Relaxed point defects in MoO3 (P21/c)

Each is one defect in a periodic cell, named by the atoms that it adds and removes. Nearby atoms may have rearranged, and its site needn't be the most stable one. Unless it was free, the lattice is the bulk crystal's, which may come from another functional.

O in place of one Mo atom (Mo15O49, charge -5, atomic moments summing to 0.8 μB), loosely relaxed in r2SCAN:
64
Lattice="7.1919 -7.6202 0.0009 -7.1919 -7.6202 -0.0009 7.0401 0 -7.8251" pbc="T T T"
O 5.679 -7.771 -7.815
O 1.333 -7.56 -7.775
O 8.447 -7.556 -7.759
O 8.437 -11.816 -7.659
O 5.533 -11.12 -7.701
O 12.767 -7.918 -7.705
O 8.456 -4.101 -7.716
O 5.62 -3.267 -7.732
O 3.465 -7.293 -6.235
O 10.656 -7.35 -6.184
O 5.644 -5.635 -6.161
O 3.477 -4.154 -6.211
O 5.671 -13.367 -6.123
O 3.477 -11.743 -6.139
O 1.977 -9.603 -6.112
O 9.11 -9.614 -6.124
Mo 1.731 -7.875 -6.137
Mo 8.895 -7.881 -6.127
Mo 5.298 -3.492 -6.11
Mo 5.291 -11.081 -5.992
O 5 -9.306 -5.885
Mo 1.707 -11.702 -5.565
Mo -1.843 -7.369 -5.628
Mo 5.342 -7.3 -5.648
O 8.617 -5.804 -5.59
Mo 1.723 -4.107 -5.574
O 4.899 -1.858 -5.577
O -0.092 -7.981 -5.479
O 1.426 -5.835 -5.502
O 7.087 -3.51 -5.501
O 7.075 -11.148 -5.447
O 7.094 -7.887 -5.43
O 5.005 -12.063 -4.086
O 9.254 -7.893 -3.953
O 4.899 -7.079 -4.019
O 2.008 -11.394 -3.895
O 4.679 -10.815 -3.901
O 2.112 -7.971 -3.925
O -2.181 -7.236 -3.933
O 5.01 -4.037 -3.937
O 2.109 -3.73 -3.942
O 5.727 -8.956 -2.458
O -0.038 -7.297 -2.365
O -1.57 -9.578 -2.262
O 0.108 -4.047 -2.306
Mo 5.336 -3.701 -2.262
O -0.031 -11.75 -2.193
Mo 1.715 -7.886 -2.232
Mo 8.934 -7.831 -2.231
O 7.311 -7.135 -2.144
O 2.281 -13.395 -1.983
O 2.079 -5.822 -1.988
O 1.323 -9.531 -1.817
O 1.468 -1.892 -1.832
O 5.152 -5.715 -1.675
Mo 1.836 -11.726 -1.552
O -3.581 -7.978 -1.629
Mo 5.306 -7.561 -1.558
Mo -1.838 -7.386 -1.62
Mo 1.668 -4.119 -1.639
O 3.575 -3.561 -1.642
O 3.349 -10.962 -1.489
O 3.463 -7.925 -1.513
O -2.122 -5.738 -1.508

O in place of one Mo atom (Mo15O49, charge +1, atomic moments summing to 0.8 μB), loosely relaxed in r2SCAN:
64
Lattice="7.1919 -7.6202 0.0009 -7.1919 -7.6202 -0.0009 7.0401 0 -7.8251" pbc="T T T"
O 8.518 -11.802 -7.768
O 5.462 -10.759 -7.806
O 5.556 -7.695 -7.775
O 8.433 -4.058 -7.792
O 1.26 -7.583 -7.739
O 3.402 -11.751 -6.332
O 10.525 -7.438 -6.278
O 3.518 -7.272 -6.284
Mo 4.974 -10.925 -6.182
Mo 8.941 -7.98 -6.225
O 3.578 -4.375 -6.236
Mo 5.345 -3.522 -6.233
O 9.027 -9.818 -6.11
Mo 1.842 -7.793 -6.14
O 6.278 -12.551 -5.992
O 1.938 -9.544 -6.017
O 5.758 -5.622 -6.034
O 4.79 -2.007 -5.784
O 8.565 -5.813 -5.685
O 6.943 -11.463 -5.619
O 4.801 -9.31 -5.584
O 1.419 -5.83 -5.57
Mo 1.947 -4.117 -5.613
Mo 8.798 -4.105 -5.559
Mo 5.411 -7.246 -5.512
O 7.088 -3.425 -5.532
O 7.028 -7.964 -5.423
O -1.163 -7.266 -5.131
O -0.215 -8.138 -4.963
O -2.028 -7.165 -4.227
O 4.949 -11.467 -4.018
O 9.213 -7.988 -3.98
O 2.036 -11.494 -3.923
O 2.055 -7.858 -3.932
O 4.962 -7.071 -3.868
O 5.017 -3.972 -3.937
O 2.081 -3.78 -3.939
Mo 5.337 -11.146 -2.348
O -1.678 -9.459 -2.337
O 5.512 -9.429 -2.324
Mo 8.938 -7.929 -2.29
O -0.061 -7.428 -2.296
O 7.161 -7.334 -2.308
O -0.075 -4.024 -2.334
Mo 5.336 -3.579 -2.31
O -0.052 -11.665 -2.206
Mo 1.783 -7.947 -2.214
O 2.031 -13.441 -2.044
O 1.952 -5.78 -1.989
O 1.535 -9.651 -1.948
O 1.45 -1.973 -1.872
O -2.04 -5.704 -1.772
O -3.621 -7.891 -1.736
O 3.545 -7.829 -1.654
Mo 1.742 -4.091 -1.65
Mo 1.774 -11.765 -1.64
O 3.552 -11.226 -1.646
Mo -1.801 -7.423 -1.606
Mo 5.39 -7.302 -1.599
O 3.518 -3.568 -1.648
O 5.181 -5.558 -1.504
O -1.487 -3.444 -0.119
O 1.387 -7.749 -0.047
O 5.761 -7.745 -0.034
